Relaxed surfaces of AgAlTe2 (I-42d)

Miller indices refer to the conventional cell with roughly a = 6.3 Å, c = 11.8 Å. A slab's termination, or an adsorbate's site, needn't be the most stable one. Unless it was free, the lattice is the bulk crystal's, which may come from another functional.

A (211) slab (8 Ag, 8 Al and 16 Te atoms), relaxed in r2SCAN+rVV10 with the first 12 atoms held:
32
Lattice="7.4992 0 0 -0.5548 11.6817 0 0 0 25.1597" pbc="T T F"
Ag 2.13 6.639 10.652
Te 7.027 7.574 10.94
Al 1.065 2.458 11.343
Te 6.074 3.254 11.573
Al 6.944 9.958 12.033
Te 4.454 10.683 12.436
Ag 5.88 5.777 12.724
Te 3.278 6.64 13.184
Ag 4.815 1.596 13.414
Te 2.213 2.531 13.702
Al 3.195 9.097 14.105
Te 0.705 9.893 14.335
Te 5.709 5.198 7.626
Te 4.602 1.076 7.734
Ag 0.714 5.716 8.453
Te 3.008 8.372 8.599
Ag 6.745 0.301 8.986
Al 4.9 3.175 9.178
Al 5.066 7.116 9.23
Te 2.394 3.949 9.69
Ag 3.563 10.883 9.756
Te 0.793 11.628 10.511
Al 2.182 4.896 14.826
Te 7.169 5.638 15.257
Ag 6.393 8.278 15.577
Ag 1.619 0.658 15.744
Te 6.204 1.382 15.894
Al 5.483 3.832 16.032
Te 4.02 9.097 16.579
Al 3.621 11.677 16.882
Te 3.414 4.803 17.082
Te 2.36 0.731 18.344

A (100) slab (8 Ag, 8 Al and 16 Te atoms), relaxed in r2SCAN+rVV10 with the first 12 atoms held:
32
Lattice="6.3455 0 0 0 12.0176 0 0 0 27.0911" pbc="T T F"
Te 4.759 1.502 11.827
Te 1.454 4.507 11.959
Te 1.718 10.515 11.959
Te 4.759 7.511 12.091
Ag 0 0 13.546
Ag 3.173 3.004 13.546
Al 0 6.009 13.546
Al 3.173 9.013 13.546
Te 1.586 7.511 15
Te 4.891 4.507 15.132
Te 4.627 10.515 15.132
Te 1.586 1.502 15.264
Te 1.875 7.649 8.472
Te 5.085 4.4 8.742
Te 4.474 10.272 8.691
Ag 0.098 11.96 8.651
Te 1.996 1.727 8.907
Al 0.514 5.982 9.676
Ag 3.283 5.979 10.23
Ag 0.048 8.807 10.215
Al 0.079 2.802 10.326
Al 3.318 11.885 10.31
Al 3.252 0.203 16.765
Al 0.145 3.137 16.781
Ag 3.22 6.215 16.876
Ag 0.11 9.043 16.861
Al 3.686 9.04 17.416
Te 5.169 1.277 18.184
Te 1.912 10.622 18.349
Ag 3.27 3.062 18.44
Te 1.301 4.75 18.4
Te 5.048 7.372 18.619
